Relaxed surfaces of MgHfN2 (I41/amd)

Miller indices refer to the conventional cell with roughly a = 4.5 Å, c = 9.0 Å. A slab's termination, or an adsorbate's site, needn't be the most stable one. Unless it was free, the lattice is the bulk crystal's, which may come from another functional.

A (001) slab (6 Hf, 6 Mg and 12 N atoms), relaxed in r2SCAN:
24
Lattice="4.4182 0 0 0 4.4182 0 0 0 26.6165" pbc="T T F"
N 0 2.209 7.487
Mg 0 0 7.617
Hf 2.209 2.209 7.634
N 2.209 0 7.718
N 2.209 2.209 9.723
Mg 0 2.209 9.827
Hf 2.209 0 9.867
N 0 0 9.986
N 2.209 0 12.073
Hf 0 0 12.155
Mg 2.209 2.209 12.194
N 0 2.209 12.253
N 0 0 14.363
Mg 2.209 0 14.422
Hf 0 2.209 14.462
N 2.209 2.209 14.544
N 0 2.209 16.63
Hf 2.209 2.209 16.749
Mg 0 0 16.789
N 2.209 0 16.894
N 2.209 2.209 18.898
Hf 2.209 0 18.983
Mg 0 2.209 18.999
N 0 0 19.13

A (100) slab (10 Hf, 10 Mg and 20 N atoms), relaxed in r2SCAN:
40
Lattice="4.4182 0 0 0 9.143 0 0 0 23.8365" pbc="T T F"
Mg 0 0.019 7.511
Mg 2.209 2.267 7.511
N 2.209 4.665 7.483
N 0 6.764 7.483
N 0 2.4 7.556
Hf 0 4.545 7.597
Hf 2.209 6.884 7.597
N 2.209 9.028 7.556
Hf 2.209 0.033 9.695
N 0 0.098 9.744
N 2.209 2.188 9.744
Hf 0 2.253 9.695
N 0 4.507 9.685
Mg 2.209 4.553 9.713
Mg 0 6.876 9.713
N 2.209 6.922 9.685
Mg 2.209 2.3 11.918
N 0 2.421 11.918
Hf 0 4.56 11.918
N 2.209 4.658 11.918
N 0 6.771 11.918
Hf 2.209 6.868 11.918
N 2.209 9.007 11.918
Mg 0 9.129 11.918
Hf 2.209 0.033 14.142
N 0 0.098 14.093
N 2.209 2.188 14.093
Hf 0 2.253 14.142
Mg 2.209 4.553 14.124
Mg 0 6.876 14.124
N 0 4.507 14.151
N 2.209 6.922 14.151
Hf 0 4.545 16.239
Hf 2.209 6.884 16.239
Mg 0 0.019 16.326
Mg 2.209 2.267 16.326
N 0 2.4 16.281
N 2.209 9.028 16.281
N 2.209 4.665 16.354
N 0 6.764 16.354
